Relaxed point defects in CoNiSi3 (P63mc)

Each is one defect in a periodic cell, named by the atoms that it adds and removes. Nearby atoms may have rearranged, and its site needn't be the most stable one. Unless it was free, the lattice is the bulk crystal's, which may come from another functional.

One Co vacancy (Co13Ni14Si42), relaxed in r2SCAN:
69
Lattice="7.2279 6.2596 0 1.807 -9.3893 0 0 0 -11.2102" pbc="T T T"
Si 1.813 -5.269 -10.512
Si 5.455 -5.19 -10.484
Si 7.27 -2.055 -10.512
Si 1.759 1.064 -10.512
Si 5.381 1.059 -10.484
Si 7.234 4.131 -10.484
Si 3.614 -2.087 -10.408
Co 3.592 -4.245 -9.616
Co 7.286 -4.109 -9.641
Co 1.756 -0.989 -9.616
Co 5.494 -1.026 -9.616
Co 7.254 2.005 -9.641
Co 3.53 2.105 -9.641
Si 5.421 3.13 -8.669
Si 5.407 -3.162 -8.517
Si 1.786 -3.102 -8.517
Si 3.649 0.004 -8.517
Si 1.807 -9.373 -8.393
Si 3.6 -6.268 -8.393
Si 7.243 -0.008 -8.393
Ni 1.807 -7.303 -7.313
Ni 7.224 -4.229 -7.25
Ni 3.665 2.111 -7.25
Ni 7.181 2.118 -7.25
Ni 3.589 -4.128 -7.229
Ni 5.394 -1.087 -7.229
Ni 1.859 -1.045 -7.229
Si 1.784 -5.208 -6.331
Si 5.391 -5.201 -6.298
Si 7.232 -2.11 -6.331
Si 5.423 1.01 -6.298
Si 1.825 1.059 -6.331
Si 7.256 4.192 -6.298
Si 3.614 -2.087 -6.235
Si 1.807 -7.303 -4.938
Si 3.603 -4.177 -4.87
Si 7.24 -4.185 -4.904
Si 5.43 -1.051 -4.87
Si 1.809 -1.032 -4.87
Si 3.619 2.103 -4.904
Si 7.211 2.082 -4.904
Co 1.788 -5.23 -4.045
Co 5.437 -5.205 -4.018
Co 3.614 -2.087 -3.979
Co 7.249 -2.096 -4.045
Co 1.805 1.066 -4.045
Co 5.403 1.051 -4.018
Co 7.23 4.154 -4.018
Si 3.613 -6.251 -2.903
Si 0.008 -0.003 -2.903
Si 7.221 -0.005 -2.903
Si 1.806 -3.147 -2.85
Si 5.436 -3.122 -2.85
Si 3.6 0.01 -2.85
Si 5.421 3.13 -2.841
Ni 1.815 -5.228 -1.65
Ni 7.234 -2.074 -1.65
Ni 1.793 1.042 -1.65
Ni 5.406 -5.215 -1.631
Ni 3.614 -2.087 -1.608
Ni 5.427 1.03 -1.631
Ni 7.236 4.185 -1.631
Si 3.606 -4.159 -0.669
Si 7.23 -4.163 -0.699
Si 5.413 -1.057 -0.669
Si 1.823 -1.043 -0.669
Si 3.605 2.083 -0.699
Si 7.235 2.08 -0.699
Si 1.807 -7.303 -0.63

One Ni vacancy (Co14Ni13Si42), relaxed in r2SCAN:
69
Lattice="7.2279 6.2596 0 1.807 -9.3893 0 0 0 -11.2102" pbc="T T T"
Si 5.349 -5.176 -10.508
Si 3.614 -2.087 -10.525
Si 5.422 0.961 -10.508
Si 7.299 4.215 -10.508
Si 1.718 -5.183 -10.393
Si 7.244 -2.18 -10.393
Si 1.88 1.104 -10.393
Co 1.807 -7.303 -9.553
Co 7.232 -4.351 -9.61
Co 3.564 -4.132 -9.62
Co 5.411 -1.107 -9.62
Co 1.867 -1.02 -9.62
Co 3.766 2.18 -9.61
Co 7.071 2.172 -9.61
Si 3.616 -6.285 -8.549
Si 5.424 -3.186 -8.492
Si 1.757 -3.104 -8.492
Si 9.012 -3.119 -8.549
Si 3.661 0.03 -8.492
Si 7.249 0.014 -8.549
Si 5.421 3.13 -8.122
Ni 3.584 -4.233 -7.237
Ni 7.257 -4.105 -7.204
Ni 1.77 -0.987 -7.237
Ni 5.488 -1.039 -7.237
Ni 7.272 2.027 -7.204
Ni 3.54 2.078 -7.204
Si 1.814 -5.279 -6.26
Si 5.426 -5.203 -6.284
Si 3.614 -2.087 -6.332
Si 7.279 -2.048 -6.26
Si 5.407 1.041 -6.284
Si 1.749 1.068 -6.26
Si 7.237 4.162 -6.284
Si 1.807 -7.303 -4.891
Si 3.595 -4.161 -4.885
Si 7.218 -4.165 -4.862
Si 5.42 -1.065 -4.885
Si 1.827 -1.033 -4.885
Si 3.612 2.074 -4.862
Si 7.24 2.091 -4.862
Co 1.803 -5.222 -3.982
Co 5.402 -5.219 -4.013
Co 3.614 -2.087 -4.025
Co 7.235 -2.087 -3.982
Co 1.804 1.05 -3.982
Co 5.433 1.028 -4.013
Co 7.235 4.191 -4.013
Si 1.809 -3.143 -2.877
Si 5.432 -3.121 -2.877
Si 3.601 0.005 -2.877
Si 5.421 3.13 -2.86
Si 3.593 -6.249 -2.843
Si 0.02 0.013 -2.843
Si 7.229 -0.023 -2.843
Ni 1.764 -5.235 -1.587
Ni 5.4 -5.2 -1.634
Ni 3.614 -2.087 -1.65
Ni 7.266 -2.115 -1.587
Ni 5.417 1.017 -1.634
Ni 1.812 1.09 -1.587
Ni 7.253 4.183 -1.634
Si 3.557 -4.174 -0.68
Si 7.229 -4.212 -0.677
Si 5.45 -1.092 -0.68
Si 1.835 -0.993 -0.68
Si 3.647 2.107 -0.677
Si 7.193 2.105 -0.677
Si 1.807 -7.303 -0.588

One Si vacancy (Co14Ni14Si41), relaxed in r2SCAN:
69
Lattice="7.2279 6.2596 0 1.807 -9.3893 0 0 0 -11.2102" pbc="T T T"
Si 1.814 -5.326 -10.555
Si 7.319 -2.026 -10.555
Si 1.709 1.092 -10.555
Si 5.466 -5.167 -10.472
Si 5.356 1.058 -10.472
Si 7.248 4.109 -10.472
Si 3.614 -2.087 -10.447
Co 1.807 -7.303 -9.568
Co 3.596 -4.21 -9.608
Co 7.294 -4.132 -9.609
Co 1.784 -1.009 -9.608
Co 5.462 -1.041 -9.608
Co 7.231 2.009 -9.609
Co 3.545 2.123 -9.609
Si 5.421 3.13 -8.58
Si 1.787 -3.13 -8.529
Si 5.431 -3.147 -8.529
Si 3.624 0.017 -8.529
Si 3.605 -6.248 -8.358
Si 0.014 0.002 -8.358
Si 7.223 -0.014 -8.358
Ni 1.807 -7.303 -7.205
Ni 7.226 -4.205 -7.224
Ni 3.606 -4.14 -7.22
Ni 1.84 -1.053 -7.22
Ni 5.396 -1.067 -7.22
Ni 3.642 2.101 -7.224
Ni 7.201 2.104 -7.224
Si 1.795 -5.199 -6.289
Si 5.407 -5.198 -6.267
Si 7.219 -2.106 -6.289
Si 1.828 1.046 -6.289
Si 5.412 1.022 -6.267
Si 7.251 4.176 -6.267
Si 3.614 -2.087 -6.234
Si 1.807 -7.303 -4.903
Si 3.594 -4.172 -4.851
Si 7.25 -4.182 -4.859
Si 5.43 -1.061 -4.851
Si 1.818 -1.026 -4.851
Si 3.611 2.111 -4.859
Si 7.209 2.072 -4.859
Co 1.79 -5.241 -4.009
Co 5.419 -5.184 -4.004
Co 3.614 -2.087 -3.977
Co 7.258 -2.089 -4.009
Co 5.394 1.025 -4.004
Co 1.794 1.071 -4.009
Co 7.257 4.159 -4.004
Si 5.421 3.13 -2.937
Si 3.666 -6.224 -2.849
Si 1.822 -3.157 -2.847
Si 5.437 -3.103 -2.847
Si 3.583 0 -2.847
Si 7.171 0.027 -2.849
Si 7.233 6.197 -2.849
Ni 1.817 -5.244 -1.648
Ni 5.475 -5.17 -1.611
Ni 3.614 -2.087 -1.592
Ni 7.247 -2.064 -1.648
Ni 1.778 1.049 -1.648
Ni 5.354 1.067 -1.611
Ni 7.241 4.103 -1.611
Si 3.602 -4.202 -0.667
Si 7.296 -4.127 -0.668
Si 1.788 -1.018 -0.667
Si 5.452 -1.039 -0.667
Si 7.234 2.005 -0.668
Si 3.54 2.122 -0.668
